Relaxed structures from a DFT study of B on Ga's site next to F on N's site in GaN (P63mc)

They can include metastable forms, forms that only their symmetry keeps from distorting, and reference structures, such as a clean host or a free molecule. Many lattices were held, and may come from another functional. Learned potentials proposed many of the starting structures, and made any amorphous part.

A supercell with the defect (1 B, 1 F, 35 Ga and 35 N atoms), relaxed in r2SCAN:
72
Lattice="-7.9599 2.7574 5.1846 7.9599 -2.7574 5.1846 4.7759 8.2721 5.1846" pbc="T T T"
N -0.011 1.851 1.957
Ga -1.538 0.836 2.576
Ga 1.53 0.838 2.576
N -1.576 0.861 4.542
N 1.571 0.86 4.543
N 4.773 0.918 4.549
N -3.18 3.666 4.546
N -0.011 3.68 4.545
N 6.351 -1.826 4.552
N 3.174 3.659 4.554
Ga 4.785 4.614 5.12
Ga 3.203 7.342 5.122
Ga 4.743 -0.925 5.181
Ga -3.171 1.819 5.185
Ga -0.007 1.829 5.175
Ga 3.168 1.816 5.185
Ga 6.365 1.845 5.193
Ga -1.605 4.621 5.173
Ga 1.587 4.591 5.189
N 4.818 -0.957 7.14
N -3.248 1.833 7.143
N -0.014 1.841 7.135
N 3.211 1.885 7.145
N 6.344 1.896 7.149
N -4.821 4.548 7.139
N -1.596 4.592 7.131
N 1.6 4.593 7.14
N 7.956 4.596 7.132
N 4.778 4.851 7.055
N 3.408 7.229 7.056
N 6.143 7.23 7.061
N 0.07 7.343 7.144
B 4.776 6.439 7.382
Ga -1.625 0.94 7.789
Ga 4.787 0.909 7.776
Ga 7.943 0.941 7.775
Ga 1.604 0.964 7.791
Ga -3.199 3.675 7.775
Ga 0.003 3.682 7.775
Ga 9.531 3.673 7.792
Ga 3.244 3.764 7.758
Ga 6.318 3.773 7.759
Ga -4.798 6.397 7.79
Ga -1.543 6.421 7.79
Ga 1.709 6.428 7.758
Ga 7.852 6.432 7.758
Ga 0.036 9.183 7.795
F 4.767 6.427 8.822
N 1.594 0.946 9.739
N 0.005 3.689 9.733
N 3.231 3.722 9.726
N 6.333 3.728 9.726
N 9.539 3.675 9.739
N -1.56 6.435 9.736
N 1.671 6.444 9.723
N 7.889 6.448 9.725
N -3.18 9.193 9.662
N 0.012 9.187 9.74
Ga -1.607 10.106 10.309
Ga -0.01 1.849 10.374
Ga 3.197 1.857 10.365
Ga 1.611 4.602 10.36
Ga 7.953 4.606 10.368
Ga 0.044 7.348 10.364
Ga 4.783 4.693 10.465
Ga 3.281 7.305 10.461
Ga 6.273 7.304 10.464
N 1.592 4.594 12.318
N 4.786 4.551 12.404
N 3.158 7.368 12.398
N 6.413 7.381 12.403
Ga 4.784 6.436 12.932

A supercell with the defect (1 B, 1 F, 35 Ga and 35 N atoms), relaxed in HSE06:
72
Lattice="-7.9599 2.7574 5.1846 7.9599 -2.7574 5.1846 4.7759 8.2721 5.1846" pbc="T T T"
N -0.01 1.85 1.957
Ga -1.537 0.838 2.574
Ga 1.53 0.839 2.575
N -1.577 0.864 4.542
N 1.572 0.863 4.544
N 4.773 0.918 4.55
N -3.181 3.668 4.546
N -0.01 3.679 4.547
N 6.352 -1.826 4.553
N 3.174 3.66 4.554
Ga 4.783 4.616 5.118
Ga 3.205 7.341 5.122
Ga 4.747 -0.925 5.181
Ga -3.174 1.822 5.184
Ga -0.006 1.827 5.176
Ga 3.17 1.819 5.184
Ga 6.365 1.845 5.192
Ga -1.604 4.618 5.173
Ga 1.587 4.591 5.188
N 4.818 -0.956 7.141
N -3.246 1.834 7.143
N -0.013 1.841 7.137
N 3.211 1.885 7.145
N 6.345 1.894 7.149
N -4.82 4.549 7.14
N -1.596 4.591 7.133
N 1.6 4.593 7.14
N 7.956 4.596 7.133
N 4.778 4.848 7.052
N 3.407 7.229 7.055
N 6.145 7.231 7.058
N 0.068 7.344 7.146
B 4.777 6.437 7.383
Ga -1.625 0.94 7.791
Ga 4.787 0.911 7.775
Ga 7.944 0.939 7.776
Ga 1.605 0.962 7.792
Ga -3.199 3.675 7.775
Ga 0.003 3.682 7.775
Ga 9.53 3.673 7.793
Ga 3.241 3.765 7.757
Ga 6.32 3.772 7.757
Ga -4.798 6.398 7.791
Ga -1.545 6.421 7.791
Ga 1.707 6.427 7.758
Ga 7.854 6.43 7.757
Ga 0.036 9.183 7.795
F 4.77 6.426 8.812
N 1.594 0.944 9.739
N 0.005 3.689 9.734
N 3.229 3.72 9.727
N 6.336 3.724 9.727
N 9.539 3.675 9.74
N -1.563 6.434 9.737
N 1.667 6.444 9.724
N 7.894 6.447 9.726
N -3.181 9.193 9.658
N 0.012 9.187 9.74
Ga -1.609 10.104 10.308
Ga -0.008 1.849 10.373
Ga 3.195 1.856 10.364
Ga 1.611 4.603 10.361
Ga 7.953 4.605 10.369
Ga 0.04 7.349 10.364
Ga 4.783 4.678 10.468
Ga 3.267 7.314 10.464
Ga 6.287 7.311 10.467
N 1.591 4.595 12.32
N 4.786 4.55 12.404
N 3.156 7.369 12.398
N 6.414 7.381 12.403
Ga 4.783 6.436 12.927

A supercell with the defect (1 B, 1 F, 35 Ga and 35 N atoms), relaxed in PBEsol:
72
Lattice="-7.9599 2.7574 5.1846 7.9599 -2.7574 5.1846 4.7759 8.2721 5.1846" pbc="T T T"
N -0.011 1.851 1.956
Ga -1.538 0.837 2.575
Ga 1.531 0.839 2.575
N -1.58 0.866 4.54
N 1.575 0.865 4.541
N 4.773 0.918 4.548
N -3.181 3.668 4.545
N -0.01 3.678 4.545
N 6.352 -1.827 4.552
N 3.175 3.661 4.554
Ga 4.784 4.615 5.122
Ga 3.203 7.341 5.125
Ga 4.746 -0.925 5.181
Ga -3.174 1.822 5.184
Ga -0.007 1.827 5.175
Ga 3.17 1.818 5.184
Ga 6.365 1.845 5.192
Ga -1.604 4.617 5.173
Ga 1.586 4.591 5.188
N 4.817 -0.957 7.139
N -3.247 1.834 7.142
N -0.014 1.841 7.135
N 3.211 1.884 7.144
N 6.344 1.895 7.148
N -4.82 4.549 7.139
N -1.596 4.592 7.131
N 1.599 4.592 7.139
N 7.957 4.596 7.132
N 4.778 4.853 7.058
N 3.411 7.227 7.06
N 6.142 7.229 7.063
N 0.069 7.344 7.143
B 4.778 6.439 7.386
Ga -1.624 0.94 7.79
Ga 4.787 0.91 7.775
Ga 7.944 0.94 7.776
Ga 1.604 0.963 7.791
Ga -3.199 3.676 7.775
Ga 0.003 3.682 7.775
Ga 9.531 3.673 7.793
Ga 3.242 3.764 7.758
Ga 6.319 3.771 7.759
Ga -4.798 6.398 7.79
Ga -1.543 6.422 7.79
Ga 1.708 6.428 7.758
Ga 7.854 6.432 7.758
Ga 0.035 9.183 7.794
F 4.771 6.427 8.836
N 1.593 0.944 9.739
N 0.004 3.689 9.733
N 3.227 3.718 9.724
N 6.337 3.722 9.725
N 9.54 3.675 9.739
N -1.563 6.435 9.736
N 1.665 6.444 9.722
N 7.895 6.448 9.723
N -3.181 9.193 9.662
N 0.01 9.188 9.74
Ga -1.608 10.105 10.311
Ga -0.009 1.849 10.373
Ga 3.195 1.856 10.364
Ga 1.61 4.602 10.36
Ga 7.953 4.605 10.368
Ga 0.04 7.348 10.364
Ga 4.783 4.679 10.464
Ga 3.268 7.313 10.46
Ga 6.285 7.31 10.463
N 1.591 4.594 12.318
N 4.786 4.552 12.402
N 3.158 7.368 12.396
N 6.412 7.38 12.401
Ga 4.783 6.436 12.931

A supercell with the defect (1 B, 1 F, 35 Ga and 35 N atoms), relaxed in RPBE:
72
Lattice="-7.9599 2.7574 5.1846 7.9599 -2.7574 5.1846 4.7759 8.2721 5.1846" pbc="T T T"
N -0.011 1.852 1.958
Ga -1.537 0.832 2.575
Ga 1.529 0.835 2.575
N -1.577 0.856 4.541
N 1.57 0.857 4.542
N 4.772 0.918 4.549
N -3.18 3.665 4.546
N -0.012 3.681 4.545
N 6.349 -1.825 4.554
N 3.174 3.658 4.555
Ga 4.785 4.613 5.118
Ga 3.203 7.342 5.122
Ga 4.738 -0.926 5.18
Ga -3.169 1.818 5.185
Ga -0.008 1.827 5.172
Ga 3.165 1.813 5.185
Ga 6.364 1.844 5.193
Ga -1.606 4.624 5.171
Ga 1.586 4.59 5.19
N 4.82 -0.959 7.14
N -3.251 1.833 7.143
N -0.016 1.841 7.134
N 3.212 1.887 7.145
N 6.342 1.898 7.15
N -4.823 4.547 7.139
N -1.597 4.592 7.13
N 1.6 4.591 7.141
N 7.957 4.596 7.132
N 4.778 4.86 7.055
N 3.416 7.224 7.058
N 6.137 7.227 7.061
N 0.073 7.343 7.144
B 4.777 6.439 7.377
Ga -1.627 0.942 7.79
Ga 4.787 0.907 7.775
Ga 7.942 0.942 7.775
Ga 1.604 0.967 7.791
Ga -3.199 3.676 7.775
Ga 0.002 3.682 7.775
Ga 9.53 3.671 7.793
Ga 3.247 3.766 7.757
Ga 6.315 3.775 7.758
Ga -4.8 6.396 7.79
Ga -1.539 6.421 7.79
Ga 1.713 6.429 7.757
Ga 7.849 6.433 7.757
Ga 0.037 9.182 7.795
F 4.772 6.425 8.838
N 1.594 0.948 9.74
N 0.004 3.69 9.733
N 3.235 3.724 9.725
N 6.331 3.73 9.725
N 9.538 3.674 9.741
N -1.558 6.435 9.737
N 1.676 6.446 9.722
N 7.884 6.45 9.724
N -3.18 9.193 9.66
N 0.012 9.187 9.741
Ga -1.606 10.107 10.308
Ga -0.011 1.85 10.374
Ga 3.198 1.86 10.364
Ga 1.612 4.602 10.358
Ga 7.951 4.607 10.367
Ga 0.048 7.347 10.364
Ga 4.783 4.703 10.467
Ga 3.29 7.3 10.463
Ga 6.264 7.299 10.466
N 1.591 4.594 12.317
N 4.787 4.55 12.407
N 3.157 7.368 12.4
N 6.414 7.382 12.405
Ga 4.784 6.436 12.93
